Relaxed surfaces of TaSe2Tl3 (R3m)

Miller indices refer to the conventional cell with roughly a = 3.4 Å, c = 44.9 Å. A slab's termination, or an adsorbate's site, needn't be the most stable one. Unless it was free, the lattice is the bulk crystal's, which may come from another functional.

A (0001) slab (2 Se, 1 Ta and 3 Tl atoms), relaxed in r2SCAN+rVV10 with the first atom held:
6
Lattice="3.4337 0 0 -1.7169 2.9737 0 0 0 27.0464" pbc="T T F"
Tl 0 0 13.746
Se 0 0 7.374
Ta 1.717 0.991 9.032
Se 0 0 10.688
Tl 1.717 0.991 16.671
Tl 0 1.982 19.511

A (0001) slab (2 Se, 1 Ta and 3 Tl atoms), relaxed in r2SCAN+rVV10 with the first 2 atoms held:
6
Lattice="3.4337 0 0 -1.7169 2.9737 0 0 0 27.1" pbc="T T F"
Ta 1.717 0.991 12.097
Se 0 0 13.75
Tl 0 0 7.478
Se 0 0 10.434
Tl 0 0 16.712
Tl 1.717 0.991 19.488
